Relaxed structures from a DFT study of Ag on Co's site at the basal ⟨a⟩ edge dislocation in Co (P63/mmc)

They can include metastable forms and reference structures, such as a clean host or a free molecule. Learned potentials proposed many of the starting structures, and made any amorphous part.

The defect in the dipole's cell (AgCo743, net moment 1233.3 μB), relaxed in RPBE with the first 500 atoms held:
744
Lattice="39.1538 0 0 0.0682 24.4975 2.1788 0 0 8.7151" pbc="T T T"
Co 9.427 5.296 0.511
Co 12.111 5.293 0.528
Co 4.012 5.225 0.642
Co 6.728 5.303 0.561
Co 14.832 5.261 0.603
Co 19.924 0.987 0.742
Co 38.115 0.956 0.746
Co 1.569 1.085 0.725
Co 17.309 1.12 0.718
Co 4.181 1.202 0.7
Co 14.694 1.227 0.691
Co 6.795 1.272 0.68
Co 9.428 1.291 0.673
Co 12.07 1.279 0.676
Co 25.227 4.828 0.71
Co 27.77 4.785 0.712
Co 30.311 4.782 0.713
Co 32.853 4.818 0.712
Co 22.678 4.904 0.705
Co 35.397 4.888 0.71
Co 20.113 5.01 0.694
Co 37.952 4.985 0.704
Co 1.378 5.101 0.686
Co 17.511 5.135 0.667
Co 27.724 0.73 0.791
Co 30.327 0.726 0.792
Co 25.126 0.775 0.777
Co 32.924 0.762 0.779
Co 35.516 0.841 0.763
Co 22.529 0.862 0.76
Co 5.88 9.446 0.857
Co 10.704 9.447 0.927
Co 8.297 9.457 0.914
Co 13.114 9.45 0.887
Co 8.098 3.301 1.234
Co 10.758 3.294 1.22
Co 2.815 3.167 1.345
Co 16.056 3.208 1.316
Co 5.452 3.277 1.287
Co 13.414 3.287 1.257
Co 29.032 2.748 1.447
Co 23.881 2.838 1.432
Co 26.457 2.773 1.443
Co 31.605 2.765 1.446
Co 34.178 2.823 1.438
Co 21.295 2.939 1.408
Co 36.756 2.914 1.421
Co 0.197 3.033 1.391
Co 18.688 3.068 1.37
Co 31.555 6.834 1.409
Co 34.058 6.886 1.416
Co 36.555 6.968 1.428
Co 39.034 7.077 1.449
Co 36.426 11.074 1.426
Co 36.335 15.195 1.408
Co 19.091 7.109 1.463
Co 2.326 7.209 1.496
Co 16.668 7.256 1.538
Co 38.873 11.199 1.466
Co 2.159 11.333 1.507
Co 38.774 15.333 1.453
Co 2.073 15.455 1.482
Co 4.541 15.55 1.504
Co 7.018 15.61 1.521
Co 9.498 15.634 1.53
Co 11.977 15.621 1.527
Co 14.454 15.571 1.511
Co 4.726 7.351 1.606
Co 4.603 11.448 1.552
Co 7.053 11.51 1.598
Co 9.497 11.519 1.625
Co 11.937 11.513 1.614
Co 14.385 11.471 1.573
Co 7.105 7.394 1.748
Co 14.284 7.38 1.679
Co 9.499 7.357 1.81
Co 11.901 7.366 1.789
Co 8.084 5.301 2.708
Co 10.768 5.293 2.689
Co 13.466 5.29 2.739
Co 2.685 5.163 2.847
Co 16.184 5.202 2.819
Co 5.364 5.279 2.782
Co 34.017 8.931 2.846
Co 36.408 13.135 2.837
Co 36.248 17.255 2.838
Co 23.828 0.813 2.948
Co 21.228 0.921 2.93
Co 36.815 0.895 2.934
Co 0.264 1.021 2.915
Co 2.875 1.147 2.892
Co 18.617 1.054 2.909
Co 5.487 1.244 2.867
Co 16.001 1.18 2.883
Co 8.109 1.286 2.854
Co 10.75 1.288 2.852
Co 13.384 1.26 2.861
Co 26.499 4.802 2.89
Co 29.041 4.779 2.891
Co 31.582 4.795 2.891
Co 34.124 4.849 2.89
Co 23.953 4.862 2.887
Co 36.673 4.933 2.886
Co 0.084 5.042 2.875
Co 21.398 4.954 2.88
Co 18.818 5.07 2.862
Co 36.488 9.019 2.867
Co 38.945 9.135 2.894
Co 2.234 9.27 2.934
Co 38.848 13.268 2.879
Co 2.138 13.397 2.919
Co 38.682 17.392 2.898
Co 2 17.507 2.923
Co 4.494 17.596 2.936
Co 14.507 17.618 2.94
Co 6.996 17.656 2.944
Co 9.501 17.681 2.947
Co 12.005 17.668 2.946
Co 1.774 21.559 2.94
Co 17.234 21.588 2.938
Co 4.356 21.657 2.92
Co 6.929 21.723 2.91
Co 12.077 21.736 2.91
Co 14.652 21.68 2.919
Co 9.502 21.751 2.907
Co 26.424 0.747 2.964
Co 29.026 0.724 2.973
Co 31.626 0.739 2.966
Co 34.22 0.796 2.95
Co 16.754 9.315 2.956
Co 4.665 9.403 2.997
Co 14.325 9.43 3.032
Co 4.591 13.5 2.958
Co 14.402 13.522 2.971
Co 7.047 13.562 2.987
Co 9.499 13.581 2.998
Co 11.949 13.57 2.994
Co 35.703 21.3 3.024
Co 38.328 21.434 2.974
Co 9.501 9.449 3.107
Co 7.091 9.462 3.068
Co 11.908 9.45 3.091
Co 6.774 3.299 3.437
Co 9.428 3.297 3.399
Co 12.088 3.293 3.412
Co 1.503 3.099 3.549
Co 17.375 3.14 3.523
Co 4.133 3.23 3.496
Co 14.736 3.26 3.465
Co 25.169 2.801 3.617
Co 27.744 2.755 3.625
Co 30.319 2.752 3.626
Co 32.892 2.789 3.622
Co 22.59 2.884 3.6
Co 35.466 2.864 3.609
Co 19.995 3.001 3.57
Co 38.051 2.971 3.586
Co 32.807 6.855 3.591
Co 35.308 6.923 3.6
Co 37.798 7.02 3.615
Co 1.109 7.141 3.646
Co 35.2 11.022 3.585
Co 37.65 11.134 3.625
Co 37.553 15.265 3.612
Co 0.845 15.397 3.647
Co 3.142 19.59 3.646
Co 15.861 19.616 3.647
Co 5.689 19.667 3.643
Co 8.231 19.712 3.642
Co 10.772 19.718 3.642
Co 13.314 19.685 3.644
Co 36.955 23.383 3.635
Co 0.411 23.512 3.613
Co 18.601 23.545 3.607
Co 3.012 23.633 3.595
Co 5.606 23.722 3.579
Co 13.402 23.739 3.573
Co 15.998 23.662 3.589
Co 8.2 23.768 3.565
Co 10.802 23.773 3.561
Co 17.873 7.18 3.671
Co 3.531 7.281 3.721
Co 0.939 11.266 3.665
Co 3.38 11.396 3.708
Co 15.61 11.429 3.727
Co 3.305 15.506 3.672
Co 5.779 15.585 3.692
Co 8.258 15.627 3.706
Co 10.738 15.632 3.709
Co 13.216 15.601 3.699
Co 37.147 19.369 3.677
Co 0.583 19.487 3.654
Co 31.726 23.219 3.678
Co 34.343 23.275 3.661
Co 15.473 7.331 3.782
Co 5.828 11.487 3.755
Co 8.277 11.519 3.794
Co 10.717 11.517 3.803
Co 13.16 11.499 3.775
Co 5.916 7.396 3.861
Co 13.095 7.382 3.925
Co 8.299 7.373 3.97
Co 10.701 7.354 3.988
Co 6.728 5.302 4.919
Co 9.427 5.296 4.868
Co 12.111 5.294 4.886
Co 14.694 1.227 5.049
Co 6.795 1.272 5.037
Co 9.428 1.291 5.031
Co 12.07 1.279 5.034
Co 1.378 5.101 5.043
Co 17.511 5.135 5.024
Co 4.011 5.226 4.999
Co 14.831 5.261 4.96
Co 35.254 8.971 5.035
Co 37.628 13.2 5.037
Co 27.724 0.73 5.149
Co 25.126 0.775 5.135
Co 32.924 0.762 5.137
Co 35.516 0.841 5.121
Co 22.529 0.862 5.118
Co 19.924 0.987 5.099
Co 38.115 0.956 5.104
Co 1.569 1.085 5.083
Co 17.309 1.12 5.075
Co 4.181 1.202 5.058
Co 25.227 4.828 5.067
Co 27.77 4.785 5.07
Co 30.311 4.782 5.07
Co 32.853 4.818 5.07
Co 22.678 4.904 5.063
Co 35.397 4.888 5.068
Co 20.113 5.01 5.052
Co 37.952 4.985 5.061
Co 37.719 9.074 5.058
Co 1.014 9.201 5.09
Co 3.45 9.34 5.14
Co 0.915 13.334 5.078
Co 3.363 13.453 5.117
Co 37.459 17.326 5.054
Co 0.76 17.452 5.092
Co 3.245 17.555 5.109
Co 5.744 17.63 5.119
Co 13.257 17.647 5.123
Co 8.248 17.673 5.125
Co 10.753 17.679 5.126
Co 0.477 21.499 5.134
Co 3.067 21.612 5.108
Co 15.941 21.639 5.106
Co 5.642 21.695 5.093
Co 8.215 21.742 5.087
Co 10.789 21.749 5.087
Co 13.364 21.713 5.092
Co 30.327 0.726 5.15
Co 5.88 9.446 5.214
Co 15.539 9.382 5.171
Co 13.114 9.45 5.245
Co 5.819 13.536 5.153
Co 8.274 13.576 5.174
Co 10.724 13.579 5.176
Co 13.175 13.552 5.164
Co 34.384 21.243 5.232
Co 37.018 21.367 5.176
Co 10.704 9.447 5.285
Co 8.297 9.457 5.272
Co 5.452 3.278 5.645
Co 8.099 3.301 5.591
Co 10.759 3.294 5.577
Co 13.414 3.287 5.615
Co 0.197 3.033 5.748
Co 18.688 3.068 5.727
Co 2.815 3.167 5.703
Co 16.056 3.208 5.674
Co 6.902 23.75 5.75
Co 9.5 23.775 5.739
Co 12.103 23.761 5.744
Co 29.031 2.748 5.805
Co 23.881 2.838 5.789
Co 26.457 2.773 5.801
Co 31.605 2.765 5.803
Co 34.178 2.823 5.795
Co 21.295 2.939 5.766
Co 36.756 2.914 5.778
Co 31.555 6.834 5.767
Co 34.058 6.886 5.774
Co 36.555 6.968 5.786
Co 19.091 7.109 5.82
Co 39.034 7.077 5.806
Co 36.426 11.074 5.784
Co 38.873 11.199 5.823
Co 36.335 15.195 5.766
Co 38.774 15.333 5.81
Co 2.073 15.455 5.839
Co 38.447 19.429 5.842
Co 1.865 19.542 5.828
Co 4.416 19.633 5.823
Co 6.96 19.694 5.821
Co 9.501 19.72 5.82
Co 12.043 19.706 5.822
Co 14.587 19.655 5.824
Co 33.036 23.24 5.85
Co 35.649 23.324 5.827
Co 38.261 23.447 5.803
Co 19.906 23.478 5.797
Co 1.712 23.575 5.783
Co 17.298 23.608 5.777
Co 4.309 23.683 5.766
Co 14.7 23.706 5.76
Co 2.326 7.209 5.854
Co 16.668 7.256 5.895
Co 2.159 11.333 5.865
Co 4.603 11.448 5.91
Co 14.385 11.471 5.93
Co 4.541 15.55 5.861
Co 7.018 15.61 5.879
Co 9.498 15.634 5.888
Co 11.977 15.621 5.884
Co 14.454 15.571 5.869
Co 35.831 19.305 5.878
Co 4.726 7.352 5.964
Co 14.284 7.38 6.036
Co 7.053 11.51 5.956
Co 9.497 11.519 5.982
Co 11.937 11.513 5.972
Co 7.105 7.393 6.106
Co 11.901 7.366 6.147
Co 9.498 7.357 6.167
Co 10.768 5.293 7.047
Co 5.364 5.28 7.14
Co 8.084 5.301 7.065
Co 13.467 5.29 7.097
Co 2.875 1.147 7.249
Co 5.487 1.244 7.225
Co 16.001 1.18 7.24
Co 8.109 1.286 7.211
Co 10.75 1.288 7.21
Co 13.385 1.26 7.218
Co 26.499 4.802 7.247
Co 29.041 4.779 7.249
Co 31.582 4.795 7.249
Co 34.124 4.849 7.248
Co 23.953 4.862 7.244
Co 36.673 4.933 7.244
Co 0.084 5.042 7.233
Co 21.398 4.954 7.237
Co 18.818 5.07 7.22
Co 2.685 5.163 7.205
Co 16.184 5.202 7.176
Co 34.017 8.931 7.204
Co 36.488 9.019 7.225
Co 36.408 13.135 7.194
Co 38.848 13.268 7.237
Co 36.248 17.255 7.195
Co 26.424 0.747 7.322
Co 29.026 0.724 7.33
Co 31.626 0.739 7.323
Co 23.828 0.813 7.305
Co 34.22 0.796 7.308
Co 21.228 0.921 7.288
Co 36.815 0.895 7.292
Co 0.264 1.021 7.273
Co 18.617 1.054 7.266
Co 38.945 9.135 7.252
Co 2.234 9.27 7.291
Co 16.754 9.314 7.314
Co 2.138 13.397 7.276
Co 4.591 13.5 7.315
Co 14.402 13.522 7.328
Co 7.047 13.562 7.345
Co 38.682 17.392 7.256
Co 2 17.507 7.28
Co 4.494 17.596 7.293
Co 14.507 17.618 7.297
Co 6.996 17.656 7.302
Co 9.501 17.681 7.305
Co 12.005 17.668 7.304
Co 38.328 21.434 7.332
Co 1.774 21.558 7.298
Co 17.234 21.588 7.296
Co 4.356 21.658 7.278
Co 6.929 21.723 7.268
Co 12.077 21.736 7.267
Co 14.652 21.68 7.276
Co 9.502 21.751 7.265
Co 4.665 9.403 7.354
Co 14.325 9.43 7.389
Co 7.091 9.461 7.426
Co 11.908 9.45 7.449
Co 9.499 13.581 7.356
Co 11.949 13.57 7.351
Co 35.703 21.3 7.382
Co 9.501 9.449 7.464
Co 6.773 3.299 7.794
Co 9.428 3.296 7.756
Co 12.088 3.293 7.769
Co 14.736 3.26 7.823
Co 19.995 3.001 7.927
Co 38.051 2.971 7.944
Co 1.503 3.099 7.906
Co 17.375 3.14 7.881
Co 4.133 3.23 7.853
Co 32.807 6.855 7.948
Co 35.2 11.022 7.943
Co 5.605 23.722 7.937
Co 13.402 23.739 7.93
Co 15.998 23.662 7.947
Co 8.2 23.768 7.922
Co 10.802 23.773 7.919
Co 25.169 2.801 7.975
Co 27.744 2.755 7.982
Co 30.319 2.752 7.983
Co 32.892 2.789 7.979
Co 22.59 2.884 7.958
Co 35.466 2.864 7.967
Co 35.308 6.923 7.958
Co 37.798 7.02 7.973
Co 1.109 7.141 8.003
Co 17.873 7.18 8.028
Co 37.65 11.134 7.982
Co 0.939 11.266 8.022
Co 37.553 15.265 7.969
Co 0.845 15.397 8.005
Co 3.305 15.506 8.03
Co 5.779 15.585 8.049
Co 37.147 19.368 8.035
Co 0.583 19.487 8.012
Co 3.142 19.59 8.003
Co 15.861 19.616 8.005
Co 5.689 19.667 8
Co 8.231 19.712 7.999
Co 10.772 19.718 8
Co 13.314 19.685 8.001
Co 31.726 23.219 8.035
Co 34.343 23.275 8.018
Co 36.955 23.383 7.993
Co 0.411 23.512 7.971
Co 18.601 23.545 7.965
Co 3.012 23.633 7.953
Co 3.531 7.281 8.078
Co 15.473 7.33 8.139
Co 3.38 11.396 8.066
Co 15.61 11.429 8.085
Co 5.828 11.487 8.112
Co 13.16 11.5 8.132
Co 8.258 15.627 8.063
Co 10.738 15.632 8.067
Co 13.216 15.601 8.056
Co 5.916 7.397 8.218
Co 8.276 11.519 8.152
Co 10.717 11.517 8.16
Co 8.298 7.372 8.327
Co 10.701 7.354 8.346
Co 13.095 7.382 8.282
Co 35.254 8.971 9.392
Co 37.719 9.074 9.416
Co 1.014 9.201 9.448
Co 37.628 13.2 9.395
Co 0.915 13.334 9.435
Co 37.459 17.326 9.411
Co 0.76 17.452 9.449
Co 5.642 21.695 9.45
Co 8.215 21.742 9.444
Co 10.789 21.749 9.444
Co 13.364 21.713 9.449
Co 3.45 9.34 9.498
Co 15.539 9.382 9.529
Co 3.363 13.453 9.475
Co 5.819 13.536 9.511
Co 8.274 13.576 9.531
Co 10.724 13.579 9.534
Co 13.175 13.551 9.521
Co 3.245 17.555 9.466
Co 5.744 17.63 9.477
Co 13.257 17.647 9.48
Co 8.248 17.673 9.482
Co 10.753 17.679 9.484
Co 37.018 21.367 9.533
Co 0.477 21.499 9.492
Co 3.066 21.612 9.465
Co 15.941 21.639 9.463
Co 34.384 21.243 9.589
Co 1.712 23.575 10.14
Co 17.298 23.608 10.134
Co 4.309 23.683 10.124
Co 6.902 23.75 10.108
Co 14.7 23.706 10.117
Co 9.5 23.776 10.097
Co 12.103 23.761 10.102
Co 35.831 19.305 10.236
Co 38.447 19.429 10.2
Co 1.865 19.542 10.185
Co 4.416 19.632 10.18
Co 6.96 19.694 10.178
Co 9.501 19.72 10.178
Co 12.043 19.706 10.179
Co 14.587 19.655 10.181
Co 33.036 23.24 10.207
Co 35.649 23.324 10.184
Co 38.261 23.447 10.16
Co 19.906 23.478 10.154
Co 26.547 6.836 1.409
Co 29.051 6.816 1.407
Co 24.045 6.894 1.416
Co 21.555 6.987 1.431
Co 26.617 10.928 1.361
Co 29.069 10.91 1.357
Co 31.519 10.927 1.363
Co 24.161 10.987 1.389
Co 33.973 10.979 1.388
Co 21.708 11.089 1.434
Co 21.789 15.216 1.406
Co 19.267 11.229 1.478
Co 16.83 11.37 1.524
Co 19.362 15.362 1.456
Co 16.915 15.484 1.487
Co 29.089 17.151 2.535
Co 31.485 17.117 2.576
Co 26.7 17.215 2.555
Co 26.654 12.925 2.74
Co 29.087 12.969 2.729
Co 31.523 12.979 2.746
Co 33.862 17.121 2.707
Co 24.264 17.235 2.687
Co 24.101 8.934 2.848
Co 26.584 8.877 2.832
Co 29.062 8.86 2.824
Co 31.54 8.877 2.83
Co 24.152 12.978 2.783
Co 33.968 13.028 2.788
Co 21.721 13.149 2.841
Co 21.884 17.28 2.838
Co 21.636 9.035 2.871
Co 19.187 9.165 2.904
Co 19.287 13.295 2.884
Co 16.849 13.427 2.929
Co 19.459 17.422 2.898
Co 16.994 17.536 2.924
Co 22.456 21.33 3.026
Co 19.833 21.465 2.974
Co 25.099 21.24 3.088
Co 27.764 21.221 3.13
Co 30.416 21.2 3.127
Co 33.064 21.208 3.082
Co 27.961 15.046 3.412
Co 30.311 15.045 3.428
Co 27.847 10.917 3.541
Co 30.295 10.915 3.537
Co 32.71 15.041 3.479
Ag 25.459 15.081 3.49
Co 27.8 6.821 3.587
Co 30.304 6.819 3.587
Co 22.797 6.936 3.602
Co 25.295 6.863 3.592
Co 20.318 7.043 3.623
Co 25.389 10.926 3.561
Co 32.746 10.947 3.553
Co 22.929 11.031 3.595
Co 20.484 11.157 3.634
Co 22.944 15.149 3.554
Co 35.125 15.126 3.555
Co 20.565 15.291 3.616
Co 21.211 23.412 3.631
Co 18.048 11.301 3.68
Co 18.134 15.427 3.653
Co 15.684 15.532 3.679
Co 34.491 19.245 3.731
Co 21.007 19.399 3.682
Co 18.419 19.519 3.657
Co 26.451 23.234 3.675
Co 29.094 23.213 3.684
Co 23.827 23.301 3.656
Co 29.076 19.202 3.849
Co 31.768 19.196 3.81
Co 23.663 19.289 3.757
Co 26.4 19.255 3.81
Co 27.859 17.117 4.722
Co 30.274 17.135 4.725
Co 32.667 17.1 4.81
Co 27.851 12.989 4.917
Co 30.294 12.976 4.912
Co 32.741 12.997 4.944
Co 25.476 17.245 4.862
Co 25.341 8.902 5.023
Co 27.82 8.862 5.006
Co 30.299 8.866 5.005
Co 32.779 8.9 5.016
Co 22.868 8.977 5.039
Co 25.402 12.947 4.99
Co 22.955 13.099 5
Co 35.188 13.075 4.992
Co 20.511 13.223 5.041
Co 23.099 17.182 4.96
Co 35.048 17.183 4.959
Co 20.685 17.353 5.05
Co 20.411 9.098 5.066
Co 17.969 9.239 5.106
Co 18.071 13.366 5.086
Co 15.626 13.479 5.13
Co 18.233 17.482 5.093
Co 15.752 17.581 5.112
Co 18.531 21.529 5.133
Co 23.775 21.282 5.238
Co 21.144 21.394 5.178
Co 26.431 21.224 5.299
Co 29.085 21.203 5.314
Co 31.743 21.197 5.287
Co 29.09 15.05 5.603
Co 31.493 15.038 5.626
Co 26.619 10.931 5.73
Co 29.067 10.916 5.714
Co 31.518 10.928 5.721
Co 33.973 10.979 5.746
Co 26.685 15.042 5.706
Co 33.91 15.072 5.695
Co 26.548 6.837 5.768
Co 29.052 6.815 5.765
Co 24.045 6.895 5.775
Co 21.554 6.986 5.789
Co 24.156 10.986 5.757
Co 21.709 11.094 5.79
Co 19.267 11.23 5.836
Co 24.217 15.09 5.763
Co 21.789 15.215 5.768
Co 19.363 15.362 5.814
Co 16.915 15.484 5.847
Co 19.71 19.459 5.846
Co 17.138 19.571 5.83
Co 25.137 23.26 5.847
Co 22.517 23.353 5.824
Co 16.83 11.37 5.882
Co 33.131 19.203 5.949
Co 22.326 19.326 5.881
Co 27.773 23.219 5.858
Co 30.411 23.21 5.86
Co 27.737 19.199 6.013
Co 30.42 19.2 6.011
Co 25.014 19.274 5.976
Co 29.077 17.146 6.892
Co 31.478 17.117 6.932
Co 26.674 17.126 6.961
Co 26.633 12.984 7.126
Co 29.074 12.978 7.086
Co 31.517 12.981 7.102
Co 33.965 13.029 7.146
Co 33.858 17.121 7.063
Co 24.289 17.161 7.081
Co 24.104 8.939 7.21
Co 26.58 8.881 7.193
Co 29.06 8.863 7.181
Co 31.539 8.879 7.187
Co 21.637 9.037 7.229
Co 24.176 13.037 7.167
Co 21.73 13.153 7.196
Co 19.292 13.297 7.242
Co 21.894 17.278 7.185
Co 19.188 9.166 7.262
Co 16.85 13.428 7.287
Co 19.464 17.421 7.255
Co 16.995 17.535 7.283
Co 19.835 21.463 7.332
Co 33.066 21.208 7.438
Co 22.459 21.326 7.383
Co 25.105 21.243 7.458
Co 27.758 21.206 7.486
Co 30.419 21.202 7.482
Co 30.289 15.046 7.783
Co 32.699 15.042 7.834
Co 27.888 15.052 7.798
Co 27.799 6.822 7.944
Co 30.303 6.82 7.944
Co 25.295 6.862 7.948
Co 27.844 10.918 7.897
Co 30.292 10.918 7.893
Co 32.745 10.948 7.909
Co 22.931 11.034 7.95
Co 25.388 10.954 7.918
Co 23.012 15.149 7.908
Co 25.454 15.058 7.852
Co 35.123 15.126 7.911
Co 22.797 6.937 7.959
Co 20.318 7.044 7.98
Co 20.487 11.159 7.991
Co 18.049 11.302 8.037
Co 20.584 15.291 7.971
Co 18.143 15.427 8.01
Co 15.686 15.532 8.037
Co 21.014 19.395 8.041
Co 18.421 19.517 8.015
Co 26.455 23.234 8.032
Co 29.092 23.21 8.038
Co 23.826 23.299 8.014
Co 21.211 23.411 7.989
Co 34.491 19.245 8.088
Co 23.665 19.278 8.101
Co 26.397 19.212 8.178
Co 29.087 19.208 8.197
Co 31.771 19.196 8.165
Co 30.288 17.138 9.081
Co 27.885 17.157 9.085
Co 25.485 17.116 9.18
Co 32.673 17.101 9.168
Co 25.407 13.014 9.315
Co 27.861 12.977 9.273
Co 30.299 12.975 9.268
Co 32.743 12.997 9.301
Co 35.189 13.075 9.349
Co 23.089 17.205 9.306
Co 35.051 17.183 9.316
Co 25.341 8.899 9.378
Co 27.822 8.864 9.363
Co 30.301 8.866 9.361
Co 32.78 8.9 9.373
Co 22.867 8.982 9.396
Co 20.409 9.098 9.422
Co 22.947 13.089 9.352
Co 20.509 13.223 9.399
Co 18.071 13.366 9.443
Co 20.682 17.353 9.409
Co 18.232 17.482 9.45
Co 17.968 9.239 9.463
Co 15.626 13.48 9.487
Co 15.752 17.581 9.469
Co 21.145 21.392 9.535
Co 18.531 21.529 9.49
Co 26.433 21.225 9.649
Co 31.744 21.198 9.643
Co 23.776 21.274 9.597
Co 29.096 21.215 9.666
Co 26.711 15.061 9.943
Co 31.498 15.037 9.983
Co 24.202 15.098 10.003
Co 29.104 15.054 9.953
Co 33.912 15.071 10.051
Co 22.336 19.33 10.248
Co 19.711 19.459 10.203
Co 17.138 19.571 10.187
Co 27.773 23.221 10.216
Co 30.414 23.212 10.219
Co 25.138 23.26 10.202
Co 22.519 23.351 10.181
Co 33.129 19.204 10.309
Co 25.047 19.253 10.299
Co 27.756 19.233 10.363
Co 30.425 19.204 10.37
